Relaxed surfaces of GeIrMo6 (Pm-3)

Miller indices refer to the conventional cell with roughly a = 5.0 Å. A slab's termination, or an adsorbate's site, needn't be the most stable one. Unless it was free, the lattice is the bulk crystal's, which may come from another functional.

A (100) slab (3 Ge, 3 Ir and 18 Mo atoms), relaxed in r2SCAN with the first 8 atoms held:
24
Lattice="4.953 0 0 0 4.953 0 0 0 28.2214" pbc="T T F"
Ge 0 0 12.243
Mo 2.477 1.218 12.243
Mo 2.477 3.735 12.243
Mo 0 2.477 13.461
Mo 1.218 0 14.72
Mo 3.735 0 14.72
Ir 2.477 2.477 14.72
Mo 0 2.477 15.978
Ge 0 0 7.232
Mo 2.477 1.198 7.504
Mo 2.477 3.755 7.504
Mo 0 2.477 8.33
Mo 1.211 0 9.792
Mo 3.742 0 9.792
Ir 2.477 2.477 9.771
Mo 0 2.477 10.936
Ge 0 0 17.175
Mo 2.477 1.24 17.234
Mo 2.477 3.713 17.234
Mo 0 2.477 18.452
Mo 1.246 0 19.602
Mo 3.707 0 19.602
Ir 2.477 2.477 19.741
Mo 0 2.477 20.78

A (211) slab (6 Ge, 6 Ir and 36 Mo atoms), relaxed in r2SCAN:
48
Lattice="7.0046 0 0 0 8.5788 0 0 0 25.7181" pbc="T T F"
Mo 1.127 2.125 7.579
Mo 5.954 6.538 7.554
Ge 3.408 5.613 7.717
Mo 1.752 7.691 7.843
Ir 3.608 1.377 7.92
Mo 5.24 3.504 7.899
Mo 6.267 0.842 8.332
Mo 0.713 5.055 8.288
Mo 2.582 3.597 9.308
Mo 4.447 7.837 9.267
Mo 1.784 0.658 9.818
Mo 5.224 4.961 9.776
Ir 0.062 7.18 9.82
Ge 0.012 2.881 9.879
Mo 2.695 6.445 10.338
Mo 4.364 2.151 10.369
Mo 6.136 0.726 11.334
Mo 0.853 5.035 11.337
Ir 3.469 4.265 11.834
Ge 3.505 8.575 11.831
Mo 1.747 2.126 11.853
Mo 5.244 6.434 11.892
Mo 6.117 3.622 12.336
Mo 0.881 7.866 12.371
Mo 2.622 6.432 13.347
Mo 4.39 2.098 13.382
Mo 5.263 7.865 13.826
Ir 0.034 1.454 13.884
Mo 1.755 3.593 13.865
Ge 7.002 5.724 13.887
Mo 2.65 0.684 14.381
Mo 4.371 4.993 14.384
Mo 6.143 3.568 15.349
Mo 0.807 7.853 15.38
Ge 3.491 2.838 15.84
Mo 5.283 0.759 15.943
Mo 1.718 5.062 15.9
Ir 3.441 7.118 15.898
Mo 0.92 2.122 16.411
Mo 6.059 6.461 16.452
Mo 2.79 0.665 17.43
Mo 4.24 4.877 17.386
Mo 5.267 2.215 17.819
Ir 6.899 4.342 17.798
Mo 1.75 6.607 17.875
Ge 0.095 0.106 18.001
Mo 2.375 3.594 18.139
Mo 4.553 7.76 18.164

A (201) slab (10 Ge, 10 Ir and 60 Mo atoms), relaxed in r2SCAN:
80
Lattice="4.953 0 0 0 22.1505 0 0 0 25.6552" pbc="T T F"
Ir 2.477 1.231 7.503
Ge 0 8.9 8.147
Mo 2.477 7.637 8.166
Mo 2.477 18.73 8.158
Ge 0 19.946 8.164
Mo 0 0.661 8.417
Mo 0 6.197 8.444
Mo 0 11.691 8.546
Mo 0 17.276 8.465
Mo 1.224 3.289 8.594
Mo 3.729 3.289 8.594
Mo 1.243 14.376 8.626
Mo 3.71 14.376 8.626
Mo 2.477 21.016 8.9
Mo 2.477 9.894 8.975
Ir 2.477 5.433 9.393
Ir 2.477 16.517 9.413
Mo 2.477 12.17 9.952
Mo 2.477 1.075 10.138
Mo 0 10.485 10.549
Mo 0 21.57 10.505
Mo 0 5.026 10.62
Mo 1.221 7.756 10.602
Mo 3.732 7.756 10.602
Mo 0 16.094 10.621
Mo 1.227 18.837 10.596
Mo 3.726 18.837 10.596
Ge 0 2.201 10.688
Ge 0 13.28 10.703
Mo 2.477 3.287 11.204
Mo 2.477 14.325 11.217
Ir 2.477 9.984 11.698
Ir 2.477 21.028 11.684
Mo 2.477 16.637 12.235
Mo 2.477 5.554 12.261
Mo 1.227 1.108 12.82
Mo 3.726 1.108 12.82
Mo 0 3.885 12.824
Ge 0 6.645 12.828
Mo 0 9.405 12.831
Mo 1.227 12.182 12.835
Mo 3.726 12.182 12.835
Ge 0 17.72 12.828
Mo 0 20.492 12.795
Mo 0 14.949 12.861
Mo 2.477 7.736 13.394
Mo 2.477 18.804 13.42
Ir 2.477 3.306 13.957
Ir 2.477 14.413 13.971
Mo 2.477 21.116 14.439
Mo 2.477 10.003 14.451
Ge 0 0.01 14.952
Mo 0 8.264 15.035
Ge 0 11.09 14.967
Mo 0 19.346 15.034
Mo 0 2.805 15.106
Mo 1.221 5.534 15.054
Mo 3.732 5.534 15.054
Mo 0 13.871 15.15
Mo 1.227 16.604 15.06
Mo 3.726 16.604 15.06
Mo 2.477 12.215 15.517
Mo 2.477 1.12 15.703
Ir 2.477 18.924 16.242
Ir 2.477 7.857 16.263
Mo 2.477 3.396 16.681
Mo 2.477 14.425 16.755
Mo 1.243 21.065 17.03
Mo 3.71 21.065 17.03
Mo 0 1.599 17.11
Mo 1.224 10.002 17.061
Mo 3.729 10.002 17.061
Mo 0 7.094 17.211
Mo 0 12.629 17.239
Mo 0 18.164 17.19
Ge 0 4.39 17.508
Mo 2.477 5.653 17.49
Ge 0 15.495 17.491
Mo 2.477 16.711 17.497
Ir 2.477 12.059 18.152

A (111) slab (8 Ge, 8 Ir and 48 Mo atoms), relaxed in r2SCAN:
64
Lattice="7.0046 0 0 0 12.1323 0 0 0 26.0185" pbc="T T F"
Ge 0.016 0.005 7.362
Mo 2.772 0.338 8.215
Mo 5.281 2.228 8.19
Mo 6.394 6.488 8.247
Mo 5.929 9.493 8.216
Mo 2.407 3.408 8.267
Mo 1.726 8.371 8.272
Ir 6.962 4.051 8.776
Ir 3.538 10.106 8.801
Mo 4.238 4.521 9.348
Mo 5.281 0.107 9.38
Mo 0.975 1.472 9.39
Mo 1.777 6.194 9.364
Mo 4.464 7.469 9.364
Mo 0.785 10.565 9.397
Ge 3.514 2.019 10.218
Ge 6.996 8.087 10.258
Mo 6.125 2.51 10.883
Mo 1.747 4.071 10.87
Mo 6.099 5.547 10.864
Mo 2.662 8.583 10.877
Mo 5.267 10.125 10.894
Mo 2.617 11.628 10.898
Ir 3.493 6.072 11.544
Ir 0.005 12.128 11.539
Mo 4.36 0.495 12.284
Mo 1.748 2.05 12.278
Mo 4.382 3.528 12.276
Mo 0.849 6.559 12.29
Mo 5.257 8.11 12.292
Mo 0.911 9.587 12.297
Ge 6.998 4.044 12.997
Ge 3.509 10.111 13.021
Mo 6.147 1.527 13.734
Mo 2.592 4.567 13.721
Mo 5.25 6.045 13.727
Mo 2.654 7.595 13.729
Mo 6.125 10.626 13.743
Mo 1.755 12.104 13.74
Ir 3.497 2.026 14.48
Ir 0.009 8.082 14.475
Mo 0.885 2.526 15.12
Mo 5.24 4.03 15.125
Mo 0.84 5.571 15.142
Mo 1.755 10.084 15.149
Mo 4.382 11.645 15.135
Mo 4.408 8.607 15.154
Ge 6.993 0.004 15.8
Ge 3.511 6.067 15.761
Mo 2.528 0.55 16.629
Mo 5.225 1.915 16.639
Mo 2.718 3.59 16.621
Mo 6.043 6.685 16.654
Mo 1.725 7.96 16.654
Mo 6.268 9.633 16.671
Ir 6.968 4.048 17.217
Ir 3.545 10.103 17.243
Mo 1.777 5.783 17.746
Mo 0.73 1.684 17.803
Mo 4.578 4.661 17.803
Mo 4.113 7.667 17.771
Mo 1.096 10.746 17.752
Mo 5.226 11.926 17.829
Ge 3.486 2.017 18.657

A (210) slab (10 Ge, 10 Ir and 60 Mo atoms), relaxed in r2SCAN:
80
Lattice="4.953 0 0 0 22.1505 0 0 0 25.6552" pbc="T T F"
Ge 0 22.119 7.415
Mo 0 15.585 8.045
Mo 0 4.525 8.052
Mo 2.477 0.432 8.315
Ir 2.477 3.32 8.445
Ir 2.477 14.371 8.395
Mo 2.477 5.974 8.537
Mo 2.477 11.59 8.465
Mo 2.477 17.073 8.533
Mo 1.229 20.014 8.546
Mo 3.724 20.014 8.546
Mo 1.254 8.852 8.575
Mo 3.699 8.852 8.575
Mo 0 2.246 8.924
Mo 0 13.378 9.017
Ge 0 6.677 9.424
Ge 0 17.779 9.37
Mo 0 11.105 9.961
Mo 0 0.023 10.111
Mo 2.477 1.645 10.556
Mo 1.22 4.418 10.628
Mo 3.733 4.418 10.628
Mo 2.477 7.199 10.599
Ir 2.477 10.004 10.644
Mo 2.477 12.74 10.574
Mo 1.226 15.498 10.616
Mo 3.727 15.498 10.616
Mo 2.477 18.246 10.587
Ir 2.477 21.07 10.613
Mo 0 8.882 11.178
Mo 0 19.925 11.204
Ge 0 2.223 11.705
Ge 0 13.294 11.721
Mo 0 17.716 12.235
Mo 0 6.659 12.254
Mo 2.477 2.76 12.792
Ir 2.477 5.538 12.828
Mo 1.224 11.078 12.824
Mo 3.729 11.078 12.824
Mo 2.477 13.833 12.822
Ir 2.477 16.613 12.828
Mo 2.477 19.393 12.833
Mo 1.224 22.147 12.831
Mo 3.729 22.147 12.831
Mo 2.477 8.315 12.863
Mo 0 4.416 13.401
Mo 0 15.51 13.421
Ge 0 19.932 13.934
Ge 0 8.852 13.951
Mo 0 2.193 14.477
Mo 0 13.3 14.452
Ir 2.477 1.071 15.011
Mo 1.22 6.657 15.028
Mo 3.733 6.657 15.028
Ir 2.477 12.156 15.043
Mo 1.226 17.728 15.04
Mo 3.727 17.728 15.04
Mo 2.477 3.876 15.056
Mo 2.477 9.43 15.099
Mo 2.477 14.98 15.068
Mo 2.477 20.486 15.081
Mo 0 11.052 15.544
Mo 0 22.121 15.694
Ge 0 4.398 16.231
Ge 0 15.447 16.285
Mo 0 19.847 16.638
Mo 0 8.829 16.731
Mo 1.254 2.223 17.08
Mo 3.699 2.223 17.08
Mo 2.477 5.101 17.118
Mo 1.229 13.212 17.109
Mo 3.724 13.212 17.109
Mo 2.477 16.153 17.122
Ir 2.477 7.755 17.211
Mo 2.477 21.635 17.19
Mo 2.477 10.644 17.34
Ir 2.477 18.854 17.26
Mo 0 6.551 17.603
Mo 0 17.64 17.61
Ge 0 11.107 18.24

A (312) slab (8 Ge, 8 Ir and 48 Mo atoms), relaxed in r2SCAN:
64
Lattice="8.5788 0 0 -2.8596 10.6997 0 0 0 24.5411" pbc="T T F"
Ge 2.675 7.649 7.508
Mo 4.91 9.057 7.464
Mo 0.713 1.225 7.635
Mo 3.672 5.215 7.832
Ir -1.504 7.536 7.843
Mo 2.341 10.319 7.937
Mo 0.604 5.896 8.039
Mo -0.592 3.195 8.117
Mo 4.948 2.579 8.58
Mo 6.481 5.09 8.707
Ge 2.949 0.803 8.846
Ir 7.175 0.814 8.87
Mo 2.198 3.54 8.866
Mo 0.714 8.804 8.965
Mo -2.188 9.713 9.237
Mo 4.983 7.022 9.328
Mo 2.103 6.314 9.914
Mo 3.583 8.941 9.986
Mo 0.81 1.936 10.296
Ge 0.024 4.563 10.307
Ir 4.273 4.557 10.321
Mo -0.69 7.269 10.378
Mo 4.981 0.182 10.619
Mo 6.404 2.837 10.584
Mo 3.581 2.096 11.244
Mo -0.708 10.145 11.258
Mo 7.84 0.367 11.556
Mo 6.432 5.745 11.595
Ir 1.437 8.419 11.583
Ge 5.725 8.418 11.624
Mo 2.144 4.025 11.943
Mo 3.566 6.701 11.971
Mo -0.706 3.235 12.57
Mo 0.715 5.911 12.598
Ge 5.714 1.517 12.917
Mo 5.006 4.191 12.946
Ir 1.423 1.516 12.958
Mo 3.599 9.568 12.985
Mo -0.721 7.84 13.297
Mo 0.708 10.49 13.283
Mo -2.121 9.753 13.922
Mo 5.035 7.098 13.957
Mo 3.55 2.667 14.163
Ir -1.413 5.378 14.22
Ge 2.836 5.373 14.234
Mo 2.05 7.999 14.245
Mo 7.855 0.995 14.555
Mo 0.756 3.622 14.627
Mo 6.455 2.914 15.213
Mo 5.047 0.223 15.304
Mo 2.146 1.132 15.576
Mo 0.662 6.395 15.675
Ge -0.09 9.132 15.695
Ir 4.263 9.121 15.671
Mo 4.958 4.845 15.834
Mo 6.491 7.357 15.961
Mo 3.452 6.741 16.424
Mo 2.255 4.039 16.502
Mo -2.341 10.316 16.604
Ir 4.363 2.4 16.698
Mo -0.812 4.721 16.709
Mo 2.147 8.711 16.906
Ge 0.184 2.286 17.033
Mo 6.528 0.879 17.077
